Relaxed structures from a DFT study of an adlayer of (CH3)3CN on Si-terminated NbSi2(10-12)

They can include metastable forms and reference structures, such as a clean host or a free molecule. Learned potentials proposed many of the starting structures, and made any amorphous part.

A slab (C8H18N2Nb27Si60), relaxed in rev-vdW-DF2 with the first 45 atoms held:
115
Lattice="14.3393 0 0 -4.658 10.7008 0 0 0 27.5" pbc="T T F"
Si 10.837 1.617 6
Si 6.56 2.243 6.037
Si -0.275 5.184 6
Si 9.787 5.81 6.037
Si 2.952 8.751 6
Si -1.325 9.377 6.037
Si 13.782 0.504 6.487
Si 2.67 4.071 6.487
Si 5.897 7.638 6.487
Nb 8.364 0.541 6.881
Si 4.105 1.081 6.863
Nb 11.592 4.108 6.881
Si 7.332 4.648 6.863
Nb 0.479 7.674 6.881
Si 10.559 8.215 6.863
Nb 0.284 2.986 7.313
Nb 3.511 6.553 7.313
Nb 6.738 10.12 7.313
Nb 1.702 0.082 7.744
Nb 4.929 3.648 7.744
Nb 8.156 7.215 7.744
Si 9.119 3.031 7.763
Si -1.993 6.598 7.763
Si 1.234 10.165 7.763
Si 12.238 1.901 8.138
Si 1.126 5.468 8.138
Si 4.353 9.035 8.138
Si 6.803 2.023 8.588
Si 2.526 2.649 8.626
Si 10.03 5.59 8.588
Si 5.753 6.216 8.626
Si -1.082 9.157 8.588
Si 8.981 9.783 8.626
Si 9.748 0.911 9.076
Si -1.364 4.478 9.076
Si 1.863 8.045 9.076
Nb 4.331 0.947 9.47
Si 0.071 1.487 9.451
Nb 7.558 4.514 9.47
Si 3.298 5.054 9.451
Nb 10.785 8.081 9.47
Si 6.525 8.621 9.451
Nb 10.589 3.393 9.901
Nb -0.523 6.96 9.901
Nb 2.704 10.526 9.901
Nb 12.005 0.499 10.311
Si 5.1 3.42 10.335
Nb 0.89 4.048 10.332
Si 8.312 7.004 10.316
Nb 4.125 7.63 10.316
Si -2.815 10.563 10.332
Si 8.215 2.3 10.728
Si 11.44 5.87 10.694
Si 0.338 9.42 10.699
Si 2.716 2.41 11.228
Si 12.835 3.055 11.175
Si 5.978 5.982 11.215
Si 1.729 6.619 11.157
Si 4.954 10.202 11.178
Si 9.179 9.587 11.276
Si 5.725 1.293 11.666
Si 8.912 4.908 11.698
Si -2.186 8.459 11.699
Nb 3.545 4.948 12.046
Nb 6.757 8.515 12.042
Nb 0.303 1.387 12.059
Si 10.394 1.88 12.125
Si -0.708 5.526 12.183
Si 2.609 9.044 12.212
Nb 3.381 0.18 12.399
Nb 9.803 7.339 12.411
Nb 6.595 3.754 12.505
Nb 7.935 0.912 12.91
Si 1.181 4.101 12.942
Nb 11.205 4.5 12.85
Si 4.433 7.394 12.943
Nb 0.079 8.031 12.867
Si 12.222 0.332 12.962
Si 4.231 2.63 13.126
Si 7.371 6.241 13.208
Si -3.667 9.756 13.224
Si 12.887 2.703 13.59
Si 9.085 3.374 13.625
Si 2.035 6.552 13.578
Si -2.205 6.904 13.628
Si 4.974 9.808 13.591
Si 1.012 10.391 13.58
N 0.361 2.846 13.96
N 7.633 2.655 14.286
H 2.469 1.551 15.242
H 2.746 3.314 15.363
H 0.1 0.61 15.55
C 0.648 2.725 15.466
C 2.129 2.477 15.727
H 5.227 2.807 15.676
H 0.785 4.893 15.745
H 5.873 1.147 15.805
C 7.398 2.709 15.783
H 6.754 4.794 15.818
H 13.099 1.717 15.97
H -0.855 4.236 15.971
H 8.509 4.577 16.048
H 8.389 0.795 16.117
C -0.151 1.556 16.051
C 6.01 2.186 16.139
C 0.215 4.035 16.138
H 9.477 2.206 16.225
C 7.518 4.153 16.283
C 8.464 1.838 16.461
H 2.299 2.383 16.811
H 0.086 1.458 17.121
H 5.873 2.218 17.231
H 0.393 3.977 17.223
H 7.384 4.184 17.374
H 8.336 1.858 17.554

A slab (C12H27N3Nb27Si60), relaxed in rev-vdW-DF2 with the first 45 atoms held:
129
Lattice="14.3393 0 0 -4.658 10.7008 0 0 0 27.5" pbc="T T F"
Si 10.837 1.617 6
Si 6.56 2.243 6.037
Si -0.275 5.184 6
Si 9.787 5.81 6.037
Si 2.952 8.751 6
Si -1.325 9.377 6.037
Si 13.782 0.504 6.487
Si 2.67 4.071 6.487
Si 5.897 7.638 6.487
Nb 8.364 0.541 6.881
Si 4.105 1.081 6.863
Nb 11.592 4.108 6.881
Si 7.332 4.648 6.863
Nb 0.479 7.674 6.881
Si 10.559 8.215 6.863
Nb 0.284 2.986 7.313
Nb 3.511 6.553 7.313
Nb 6.738 10.12 7.313
Nb 1.702 0.082 7.744
Nb 4.929 3.648 7.744
Nb 8.156 7.215 7.744
Si 9.119 3.031 7.763
Si -1.993 6.598 7.763
Si 1.234 10.165 7.763
Si 12.238 1.901 8.138
Si 1.126 5.468 8.138
Si 4.353 9.035 8.138
Si 6.803 2.023 8.588
Si 2.526 2.649 8.626
Si 10.03 5.59 8.588
Si 5.753 6.216 8.626
Si -1.082 9.157 8.588
Si 8.981 9.783 8.626
Si 9.748 0.911 9.076
Si -1.364 4.478 9.076
Si 1.863 8.045 9.076
Nb 4.331 0.947 9.47
Si 0.071 1.487 9.451
Nb 7.558 4.514 9.47
Si 3.298 5.054 9.451
Nb 10.785 8.081 9.47
Si 6.525 8.621 9.451
Nb 10.589 3.393 9.901
Nb -0.523 6.96 9.901
Nb 2.704 10.526 9.901
Nb 12.014 0.497 10.306
Si 5.072 3.421 10.317
Nb 0.893 4.04 10.333
Si 8.316 6.995 10.336
Nb 4.116 7.635 10.301
Si -2.79 10.563 10.353
Si 8.225 2.289 10.688
Si 11.441 5.853 10.684
Si 0.334 9.42 10.727
Si 4.972 10.153 11.145
Si 2.749 2.398 11.241
Si 12.834 3.05 11.16
Si 5.948 6 11.202
Si 1.725 6.609 11.152
Si 9.191 9.587 11.222
Si 5.71 1.305 11.667
Si 8.924 4.897 11.688
Si -2.2 8.42 11.684
Nb 3.537 4.929 12.049
Nb 0.298 1.396 12.065
Nb 6.785 8.481 12.125
Si 10.417 1.91 12.151
Si -0.717 5.529 12.176
Si 2.565 9.031 12.162
Nb 6.585 3.72 12.415
Nb 3.393 0.161 12.505
Nb 9.742 7.361 12.484
Nb 11.165 4.476 12.837
Si 12.238 0.41 12.93
Nb 7.994 0.913 12.854
Si 1.183 4.108 12.934
Si 4.397 7.457 12.909
Nb 0.034 8.05 12.905
Si 4.235 2.63 13.186
Si 7.312 6.016 13.222
Si -3.654 9.787 13.171
Si 12.869 2.757 13.583
Si 8.939 3.281 13.618
Si 2.028 6.541 13.569
Si -2.243 6.838 13.62
Si 5.28 10.133 13.576
Si 1.199 10.528 13.626
N 7.981 7.487 13.891
N 0.327 2.919 13.982
N -0.19 9.741 14.324
H 2.494 1.923 15.282
C 7.948 7.685 15.399
H 9.328 9.352 15.355
H 7.609 9.842 15.407
C 0.572 2.896 15.498
H 2.606 3.692 15.465
H 5.8 8.082 15.537
H 0.196 0.758 15.615
H 0.498 5.074 15.672
H 6.234 6.357 15.699
H 9.968 6.912 15.689
H -2.311 8.691 15.68
C 2.062 2.793 15.795
H 8.704 5.665 15.777
C 8.34 9.107 15.775
C -0.405 9.73 15.824
H -2.451 10.469 15.759
C 6.547 7.387 15.946
H 4.397 1.209 15.958
H 13.102 1.754 15.984
H -1.071 4.276 15.95
C 8.945 6.708 16.038
H -0.063 7.584 16.027
C -0.141 1.684 16.098
C 0.014 4.188 16.112
C -1.893 9.601 16.139
H 1.414 8.575 16.177
H 5.904 0.355 16.367
C 0.341 8.53 16.421
C 4.806 0.316 16.451
H 2.219 2.679 16.879
H 8.4 9.201 16.87
H 6.547 7.487 17.042
H 8.92 6.807 17.134
H 0.076 1.621 17.175
H 0.207 4.195 17.196
H -2.044 9.54 17.228
H 4.545 0.358 17.52
H 0.232 8.528 17.517

A slab (C12H27N3Nb27Si60), relaxed in rev-vdW-DF2 with the first 45 atoms held:
129
Lattice="14.3393 0 0 -4.658 10.7008 0 0 0 27.5" pbc="T T F"
Si 10.837 1.617 6
Si 6.56 2.243 6.037
Si -0.275 5.184 6
Si 9.787 5.81 6.037
Si 2.952 8.751 6
Si -1.325 9.377 6.037
Si 13.782 0.504 6.487
Si 2.67 4.071 6.487
Si 5.897 7.638 6.487
Nb 8.364 0.541 6.881
Si 4.105 1.081 6.863
Nb 11.592 4.108 6.881
Si 7.332 4.648 6.863
Nb 0.479 7.674 6.881
Si 10.559 8.215 6.863
Nb 0.284 2.986 7.313
Nb 3.511 6.553 7.313
Nb 6.738 10.12 7.313
Nb 1.702 0.082 7.744
Nb 4.929 3.648 7.744
Nb 8.156 7.215 7.744
Si 9.119 3.031 7.763
Si -1.993 6.598 7.763
Si 1.234 10.165 7.763
Si 12.238 1.901 8.138
Si 1.126 5.468 8.138
Si 4.353 9.035 8.138
Si 6.803 2.023 8.588
Si 2.526 2.649 8.626
Si 10.03 5.59 8.588
Si 5.753 6.216 8.626
Si -1.082 9.157 8.588
Si 8.981 9.783 8.626
Si 9.748 0.911 9.076
Si -1.364 4.478 9.076
Si 1.863 8.045 9.076
Nb 4.331 0.947 9.47
Si 0.071 1.487 9.451
Nb 7.558 4.514 9.47
Si 3.298 5.054 9.451
Nb 10.785 8.081 9.47
Si 6.525 8.621 9.451
Nb 10.589 3.393 9.901
Nb -0.523 6.96 9.901
Nb 2.704 10.526 9.901
Nb 12.015 0.497 10.306
Si 5.072 3.421 10.317
Nb 0.893 4.04 10.333
Si 8.316 6.995 10.336
Nb 4.116 7.634 10.301
Si -2.79 10.563 10.353
Si 8.226 2.289 10.688
Si 11.441 5.853 10.684
Si 0.334 9.42 10.727
Si 4.972 10.152 11.145
Si 2.748 2.398 11.241
Si 12.834 3.05 11.16
Si 5.948 6 11.202
Si 1.725 6.609 11.152
Si 9.191 9.586 11.222
Si 5.71 1.305 11.667
Si 8.924 4.897 11.688
Si -2.2 8.419 11.684
Nb 3.536 4.929 12.048
Nb 0.298 1.395 12.065
Nb 6.785 8.481 12.125
Si 10.417 1.911 12.151
Si -0.717 5.529 12.176
Si 2.565 9.03 12.161
Nb 6.585 3.72 12.415
Nb 3.394 0.161 12.505
Nb 9.742 7.36 12.484
Nb 11.164 4.476 12.837
Si 12.239 0.41 12.93
Nb 7.995 0.913 12.854
Si 1.182 4.108 12.935
Si 4.397 7.457 12.91
Nb 0.034 8.05 12.906
Si 4.235 2.631 13.185
Si 7.31 6.017 13.222
Si -3.653 9.787 13.171
Si 12.868 2.757 13.583
Si 8.939 3.281 13.618
Si 2.028 6.54 13.569
Si -2.243 6.839 13.621
Si 5.283 10.136 13.576
Si 1.201 10.527 13.624
N 7.982 7.486 13.892
N 0.326 2.917 13.982
N -0.189 9.742 14.323
H 2.489 1.911 15.276
C 7.948 7.683 15.4
H 9.379 9.309 15.386
H 7.674 9.848 15.389
C 0.572 2.889 15.496
H 2.608 3.678 15.465
H 5.811 8.141 15.54
H 0.19 0.752 15.605
H 0.503 5.067 15.678
H 6.194 6.402 15.68
H 9.945 6.85 15.686
H -2.295 8.675 15.69
C 2.061 2.781 15.793
H 8.643 5.643 15.787
C 8.373 9.094 15.78
C -0.399 9.733 15.824
H -2.453 10.451 15.764
C 6.538 7.419 15.941
H 4.386 1.214 15.95
H 13.1 1.75 15.983
H -1.068 4.271 15.954
C 8.918 6.68 16.041
H -0.035 7.591 16.032
C -0.144 1.677 16.094
C 0.017 4.18 16.115
C -1.885 9.591 16.144
H 1.432 8.597 16.173
C 4.802 0.325 16.447
H 5.899 0.373 16.361
C 0.36 8.542 16.422
H 2.219 2.662 16.876
H 8.406 9.192 16.876
H 6.539 7.504 17.038
H 8.9 6.785 17.137
H 0.076 1.608 17.17
H 0.21 4.183 17.199
H -2.032 9.531 17.234
H 4.542 0.369 17.515
H 0.257 8.543 17.519

A slab (C12H27N3Nb27Si60), relaxed in rev-vdW-DF2 with the first 45 atoms held:
129
Lattice="14.3393 0 0 -4.658 10.7008 0 0 0 27.5" pbc="T T F"
Si 10.837 1.617 6
Si 6.56 2.243 6.037
Si -0.275 5.184 6
Si 9.787 5.81 6.037
Si 2.952 8.751 6
Si -1.325 9.377 6.037
Si 13.782 0.504 6.487
Si 2.67 4.071 6.487
Si 5.897 7.638 6.487
Nb 8.364 0.541 6.881
Si 4.105 1.081 6.863
Nb 11.592 4.108 6.881
Si 7.332 4.648 6.863
Nb 0.479 7.674 6.881
Si 10.559 8.215 6.863
Nb 0.284 2.986 7.313
Nb 3.511 6.553 7.313
Nb 6.738 10.12 7.313
Nb 1.702 0.082 7.744
Nb 4.929 3.648 7.744
Nb 8.156 7.215 7.744
Si 9.119 3.031 7.763
Si -1.993 6.598 7.763
Si 1.234 10.165 7.763
Si 12.238 1.901 8.138
Si 1.126 5.468 8.138
Si 4.353 9.035 8.138
Si 6.803 2.023 8.588
Si 2.526 2.649 8.626
Si 10.03 5.59 8.588
Si 5.753 6.216 8.626
Si -1.082 9.157 8.588
Si 8.981 9.783 8.626
Si 9.748 0.911 9.076
Si -1.364 4.478 9.076
Si 1.863 8.045 9.076
Nb 4.331 0.947 9.47
Si 0.071 1.487 9.451
Nb 7.558 4.514 9.47
Si 3.298 5.054 9.451
Nb 10.785 8.081 9.47
Si 6.525 8.621 9.451
Nb 10.589 3.393 9.901
Nb -0.523 6.96 9.901
Nb 2.704 10.526 9.901
Nb 12.013 0.498 10.318
Si 5.1 3.423 10.333
Nb 0.886 4.05 10.332
Si 8.303 7.006 10.303
Nb 4.127 7.632 10.317
Si -2.816 10.57 10.333
Si 8.218 2.299 10.726
Si 11.441 5.867 10.682
Si 0.345 9.415 10.697
Si 2.715 2.416 11.233
Si 12.843 3.05 11.172
Si 5.982 5.983 11.201
Si 1.734 6.62 11.159
Si 4.955 10.205 11.174
Si 9.189 9.581 11.336
Si 5.733 1.306 11.662
Si 8.916 4.905 11.675
Si -2.164 8.436 11.653
Nb 6.75 8.519 12.037
Nb 0.299 1.377 12.09
Si 10.376 1.907 12.135
Nb 3.556 4.951 12.05
Si -0.699 5.511 12.149
Si 2.619 9.04 12.215
Nb 3.405 0.182 12.379
Nb 9.805 7.304 12.429
Nb 6.6 3.757 12.5
Nb 11.211 4.534 12.843
Nb 7.936 0.924 12.914
Si 1.2 4.107 12.924
Si 4.447 7.404 12.948
Nb 0.086 8.027 12.874
Si 12.183 0.358 12.968
Si 4.228 2.624 13.136
Si 7.342 6.238 13.209
Si -3.522 9.761 13.251
Si 12.889 2.745 13.596
Si 2.058 6.575 13.583
Si 4.976 9.82 13.596
Si 1.023 10.378 13.563
Si 9.081 3.451 13.664
Si -2.282 7.054 13.709
N 0.353 2.911 13.979
N 7.656 2.642 14.293
N 10.679 8.289 14.301
H 2.419 1.648 15.306
H 2.741 3.401 15.387
H 8.702 9.756 15.404
C 0.627 2.875 15.489
H 8.142 8.079 15.467
H -0.031 0.812 15.627
H 5.239 2.462 15.629
H 0.839 5.049 15.685
H 9.746 6.175 15.728
C 2.099 2.593 15.771
C 7.401 2.681 15.789
H 6.496 4.669 15.795
C 10.289 8.286 15.755
H 6.105 0.925 15.885
H -0.829 4.458 15.885
C 8.853 8.792 15.912
H 8.262 4.673 16.031
H 8.633 0.916 16.138
C -0.219 1.771 16.124
C 6.088 1.992 16.15
H 13.04 1.989 16.062
C 0.228 4.228 16.094
H -3.061 10.204 16.122
H 9.521 2.459 16.271
C 7.332 4.134 16.271
H 11.401 6.478 16.308
C 10.368 6.863 16.318
H -2.031 8.784 16.396
C 8.561 1.958 16.487
C -3.053 9.175 16.511
H 2.26 2.522 16.858
H 8.606 8.918 16.978
H 0.038 1.67 17.19
H 5.916 2.077 17.234
H 0.374 4.206 17.185
H 7.194 4.161 17.363
H 10.013 6.86 17.36
H 8.41 1.955 17.577
H -3.3 9.21 17.583

A slab (C12H27N3Nb27Si60), relaxed in rev-vdW-DF2 with the first 45 atoms held:
129
Lattice="14.3393 0 0 -4.658 10.7008 0 0 0 27.5" pbc="T T F"
Si 10.837 1.617 6
Si 6.56 2.243 6.037
Si -0.275 5.184 6
Si 9.787 5.81 6.037
Si 2.952 8.751 6
Si -1.325 9.377 6.037
Si 13.782 0.504 6.487
Si 2.67 4.071 6.487
Si 5.897 7.638 6.487
Nb 8.364 0.541 6.881
Si 4.105 1.081 6.863
Nb 11.592 4.108 6.881
Si 7.332 4.648 6.863
Nb 0.479 7.674 6.881
Si 10.559 8.215 6.863
Nb 0.284 2.986 7.313
Nb 3.511 6.553 7.313
Nb 6.738 10.12 7.313
Nb 1.702 0.082 7.744
Nb 4.929 3.648 7.744
Nb 8.156 7.215 7.744
Si 9.119 3.031 7.763
Si -1.993 6.598 7.763
Si 1.234 10.165 7.763
Si 12.238 1.901 8.138
Si 1.126 5.468 8.138
Si 4.353 9.035 8.138
Si 6.803 2.023 8.588
Si 2.526 2.649 8.626
Si 10.03 5.59 8.588
Si 5.753 6.216 8.626
Si -1.082 9.157 8.588
Si 8.981 9.783 8.626
Si 9.748 0.911 9.076
Si -1.364 4.478 9.076
Si 1.863 8.045 9.076
Nb 4.331 0.947 9.47
Si 0.071 1.487 9.451
Nb 7.558 4.514 9.47
Si 3.298 5.054 9.451
Nb 10.785 8.081 9.47
Si 6.525 8.621 9.451
Nb 10.589 3.393 9.901
Nb -0.523 6.96 9.901
Nb 2.704 10.526 9.901
Nb 12.013 0.499 10.318
Si 5.099 3.423 10.333
Nb 0.886 4.05 10.333
Si 8.303 7.007 10.302
Nb 4.127 7.632 10.317
Si -2.816 10.571 10.333
Si 8.218 2.299 10.726
Si 11.441 5.867 10.681
Si 0.345 9.416 10.697
Si 2.717 2.417 11.236
Si 12.843 3.05 11.172
Si 5.981 5.983 11.2
Si 1.734 6.62 11.159
Si 4.955 10.205 11.175
Si 9.189 9.582 11.337
Si 5.732 1.308 11.662
Si 8.918 4.905 11.671
Si -2.164 8.436 11.653
Nb 6.749 8.52 12.037
Nb 0.299 1.377 12.091
Si 10.376 1.908 12.135
Nb 3.556 4.951 12.051
Si -0.698 5.51 12.149
Si 2.62 9.039 12.215
Nb 3.405 0.182 12.379
Nb 9.805 7.303 12.428
Nb 6.6 3.756 12.5
Nb 11.211 4.534 12.843
Nb 7.936 0.926 12.915
Si 1.201 4.106 12.925
Si 4.446 7.406 12.948
Nb 0.085 8.027 12.874
Si 12.182 0.359 12.968
Si 4.232 2.623 13.143
Si 7.347 6.238 13.205
Si -3.523 9.759 13.253
Si 12.89 2.746 13.597
Si 2.059 6.574 13.583
Si 4.976 9.823 13.6
Si 1.023 10.376 13.557
Si 9.078 3.462 13.662
Si -2.282 7.053 13.71
N 0.354 2.909 13.98
N 7.664 2.637 14.296
N 10.676 8.284 14.301
H 2.415 1.633 15.305
H 2.749 3.384 15.386
H 8.704 9.757 15.404
C 0.63 2.87 15.489
H 8.132 8.084 15.456
H -0.032 0.809 15.627
H 5.299 2.144 15.608
H 6.238 4.533 15.735
H 0.852 5.042 15.689
H 9.717 6.165 15.72
C 2.101 2.58 15.77
C 7.403 2.687 15.791
C 10.279 8.274 15.753
H -0.818 4.458 15.887
C 8.846 8.789 15.907
H 6.375 0.77 15.977
H 7.985 4.787 15.962
C -0.218 1.768 16.124
H 13.041 1.988 16.06
C 0.238 4.224 16.096
H -3.063 10.185 16.134
H 8.872 1.122 16.173
C 6.194 1.837 16.172
C 7.139 4.133 16.225
H 9.525 2.78 16.312
H 11.375 6.454 16.297
C 10.346 6.849 16.31
H -2.041 8.759 16.405
C 8.645 2.145 16.513
C -3.062 9.155 16.518
H 2.262 2.508 16.857
H 8.595 8.911 16.973
H 0.037 1.667 17.19
H 5.984 1.962 17.245
H 0.383 4.199 17.187
H 6.997 4.176 17.316
H 9.994 6.846 17.354
H 8.477 2.125 17.601
H -3.313 9.185 17.589

A slab (C16H36N4Nb27Si60), relaxed in rev-vdW-DF2 with the first 45 atoms held:
143
Lattice="14.3393 0 0 -4.658 10.7008 0 0 0 27.5" pbc="T T F"
Si 10.837 1.617 6
Si 6.56 2.243 6.037
Si -0.275 5.184 6
Si 9.787 5.81 6.037
Si 2.952 8.751 6
Si -1.325 9.377 6.037
Si 13.782 0.504 6.487
Si 2.67 4.071 6.487
Si 5.897 7.638 6.487
Nb 8.364 0.541 6.881
Si 4.105 1.081 6.863
Nb 11.592 4.108 6.881
Si 7.332 4.648 6.863
Nb 0.479 7.674 6.881
Si 10.559 8.215 6.863
Nb 0.284 2.986 7.313
Nb 3.511 6.553 7.313
Nb 6.738 10.12 7.313
Nb 1.702 0.082 7.744
Nb 4.929 3.648 7.744
Nb 8.156 7.215 7.744
Si 9.119 3.031 7.763
Si -1.993 6.598 7.763
Si 1.234 10.165 7.763
Si 12.238 1.901 8.138
Si 1.126 5.468 8.138
Si 4.353 9.035 8.138
Si 6.803 2.023 8.588
Si 2.526 2.649 8.626
Si 10.03 5.59 8.588
Si 5.753 6.216 8.626
Si -1.082 9.157 8.588
Si 8.981 9.783 8.626
Si 9.748 0.911 9.076
Si -1.364 4.478 9.076
Si 1.863 8.045 9.076
Nb 4.331 0.947 9.47
Si 0.071 1.487 9.451
Nb 7.558 4.514 9.47
Si 3.298 5.054 9.451
Nb 10.785 8.081 9.47
Si 6.525 8.621 9.451
Nb 10.589 3.393 9.901
Nb -0.523 6.96 9.901
Nb 2.704 10.526 9.901
Nb 12.014 0.5 10.313
Nb 0.891 4.053 10.347
Si 8.301 6.997 10.3
Nb 4.113 7.613 10.341
Si -2.812 10.575 10.331
Si 5.089 3.432 10.357
Si 8.217 2.293 10.725
Si 11.442 5.869 10.677
Si 0.336 9.414 10.69
Si 4.956 10.19 11.147
Si 12.846 3.056 11.166
Si 5.979 5.976 11.231
Si 1.731 6.628 11.193
Si 2.726 2.434 11.259
Si 9.209 9.578 11.299
Si -2.172 8.439 11.65
Si 5.724 1.308 11.669
Si 8.933 4.896 11.654
Nb 6.778 8.525 12.02
Nb 0.286 1.361 12.09
Si 10.382 1.932 12.12
Nb 3.545 4.96 12.087
Si -0.714 5.497 12.129
Si 2.533 9.094 12.155
Nb 3.402 0.186 12.384
Nb 9.809 7.301 12.409
Nb 6.628 3.74 12.512
Nb 11.21 4.529 12.838
Nb 7.94 0.929 12.911
Si 4.486 7.713 12.919
Nb 0.061 8.043 12.868
Si 12.205 0.396 12.95
Si 1.175 4.086 12.955
Si 4.248 2.617 13.177
Si 7.437 6.222 13.184
Si -3.53 9.749 13.253
Si 12.851 2.747 13.594
Si 1.882 6.448 13.632
Si 5.263 10.123 13.575
Si 1.018 10.385 13.599
Si 9.073 3.467 13.669
Si -2.293 7.052 13.708
N 0.309 2.864 13.985
N 3.658 6.627 14.066
N 7.703 2.597 14.332
N 10.671 8.275 14.306
H 2.23 1.381 15.314
H 2.7 3.084 15.3
H 6.121 6.488 15.328
H 8.136 7.972 15.444
H 8.633 9.666 15.395
C 0.555 2.749 15.491
H 5.594 8.176 15.544
H -0.18 0.709 15.55
C 3.962 6.71 15.574
H 5.329 2.383 15.695
H 4.35 4.58 15.694
H 0.7 4.935 15.694
H 9.776 6.123 15.691
H 3.131 8.728 15.715
C 2.006 2.365 15.752
C 7.496 2.59 15.833
C 5.402 7.136 15.849
C 10.265 8.246 15.754
H 6.187 0.846 15.95
H 6.65 4.587 15.889
C 8.813 8.707 15.902
H 12.933 1.913 16.035
H -0.905 4.272 16.03
H 8.703 0.794 16.118
C -0.335 1.654 16.083
C 0.173 4.083 16.15
H 8.414 4.549 16.126
H 2.676 5.043 16.092
C 6.181 1.914 16.213
H 9.624 2.317 16.242
C 3.727 5.337 16.19
H 1.976 7.45 16.171
C 3.033 7.753 16.219
H -3.151 10.184 16.177
H 11.412 6.46 16.307
C 10.369 6.819 16.302
C 7.471 4.028 16.356
H -2.075 8.791 16.413
C 8.662 1.832 16.482
C -3.11 9.147 16.537
H 2.204 2.327 16.836
H 5.593 7.063 16.932
H 8.551 8.818 16.966
H -0.076 1.506 17.143
H 0.409 4.058 17.225
H 6.021 2.003 17.299
H 3.974 5.354 17.263
H 9.995 6.795 17.338
H 3.308 7.88 17.278
H 7.331 4.036 17.448
H 8.545 1.82 17.577
H -3.36 9.143 17.609

A slab (C16H36N4Nb27Si60), relaxed in rev-vdW-DF2 with the first 45 atoms held:
143
Lattice="14.3393 0 0 -4.658 10.7008 0 0 0 27.5" pbc="T T F"
Si 10.837 1.617 6
Si 6.56 2.243 6.037
Si -0.275 5.184 6
Si 9.787 5.81 6.037
Si 2.952 8.751 6
Si -1.325 9.377 6.037
Si 13.782 0.504 6.487
Si 2.67 4.071 6.487
Si 5.897 7.638 6.487
Nb 8.364 0.541 6.881
Si 4.105 1.081 6.863
Nb 11.592 4.108 6.881
Si 7.332 4.648 6.863
Nb 0.479 7.674 6.881
Si 10.559 8.215 6.863
Nb 0.284 2.986 7.313
Nb 3.511 6.553 7.313
Nb 6.738 10.12 7.313
Nb 1.702 0.082 7.744
Nb 4.929 3.648 7.744
Nb 8.156 7.215 7.744
Si 9.119 3.031 7.763
Si -1.993 6.598 7.763
Si 1.234 10.165 7.763
Si 12.238 1.901 8.138
Si 1.126 5.468 8.138
Si 4.353 9.035 8.138
Si 6.803 2.023 8.588
Si 2.526 2.649 8.626
Si 10.03 5.59 8.588
Si 5.753 6.216 8.626
Si -1.082 9.157 8.588
Si 8.981 9.783 8.626
Si 9.748 0.911 9.076
Si -1.364 4.478 9.076
Si 1.863 8.045 9.076
Nb 4.331 0.947 9.47
Si 0.071 1.487 9.451
Nb 7.558 4.514 9.47
Si 3.298 5.054 9.451
Nb 10.785 8.081 9.47
Si 6.525 8.621 9.451
Nb 10.589 3.393 9.901
Nb -0.523 6.96 9.901
Nb 2.704 10.526 9.901
Nb 11.998 0.49 10.339
Si 5.07 3.439 10.331
Nb 0.901 4.072 10.309
Si 8.303 6.998 10.329
Nb 4.114 7.624 10.349
Si -2.809 10.559 10.297
Si 8.225 2.275 10.695
Si 11.439 5.867 10.711
Si 0.333 9.43 10.683
Si 12.843 3.043 11.125
Si 5.951 5.998 11.241
Si 1.729 6.615 11.163
Si 9.185 9.561 11.234
Si 4.96 10.2 11.201
Si 2.756 2.445 11.304
Si 5.712 1.305 11.656
Si 8.976 4.866 11.674
Si -2.171 8.464 11.664
Nb 0.327 1.39 12.022
Nb 3.518 4.931 12.084
Nb 6.767 8.523 12.09
Si 2.494 9.067 12.129
Si 10.389 1.961 12.165
Si -0.742 5.504 12.171
Nb 3.362 0.172 12.404
Nb 6.618 3.769 12.387
Nb 9.846 7.336 12.381
Nb 0.057 8.072 12.837
Si 12.363 0.594 12.935
Nb 7.947 0.886 12.859
Si 1.133 3.975 12.934
Si 4.399 7.662 12.95
Nb 11.153 4.471 12.996
Si 7.459 6.192 13.147
Si -3.662 9.779 13.169
Si 4.362 2.61 13.257
Si -1.12 3.046 13.534
Si 1.734 6.334 13.589
Si -2.193 6.965 13.639
Si 5.109 10.011 13.645
Si 8.821 3.225 13.703
Si 0.937 10.595 13.722
N 3.531 6.456 13.987
N 6.899 10.126 14.041
N 4.205 1.128 14.299
N 9.996 4.047 14.672
H 9.161 8.924 15.189
H 1.652 0.949 15.417
H 2.245 2.616 15.404
H 5.602 5.253 15.373
H 5.842 7.009 15.375
H 7.743 7.893 15.425
H 13.644 0.728 15.46
C 3.755 6.384 15.5
C 7.307 10.022 15.529
H 3.32 4.269 15.558
H 3.562 8.572 15.637
C 3.79 1.094 15.745
H -1.516 9.706 15.678
H 12.055 1.486 15.784
C 5.237 6.198 15.803
C 8.221 8.825 15.753
C 2.366 1.639 15.892
H 9.701 6.444 15.851
C 12.68 0.6 15.973
H 1.911 5.284 15.971
C 9.995 4.31 16.126
C 3.005 5.183 16.073
H 11.934 5.306 16.126
H 8.186 5.521 16.051
H 2.095 7.682 16.067
C 3.194 7.665 16.14
H 4.862 2.958 16.172
H 5.521 8.935 16.172
H 10.028 0.007 16.306
H 0.156 9.922 16.252
C -0.857 10.356 16.274
H 12.023 3.56 16.448
C 9.228 5.612 16.395
C 6.063 9.858 16.407
H 5.809 1.482 16.452
C 4.805 1.925 16.546
H 8.264 3.039 16.531
C 11.433 4.469 16.636
H 9.834 2.204 16.665
H 8.464 8.738 16.824
C 9.31 3.151 16.864
H 5.402 6.18 16.892
H 2.103 1.744 16.956
H 12.88 0.546 17.055
H 3.233 5.081 17.145
H 3.473 7.712 17.204
H -1.205 10.35 17.319
H 9.227 5.85 17.471
H 6.375 9.793 17.462
H 4.529 1.955 17.611
H 11.43 4.671 17.718
H 9.308 3.328 17.951
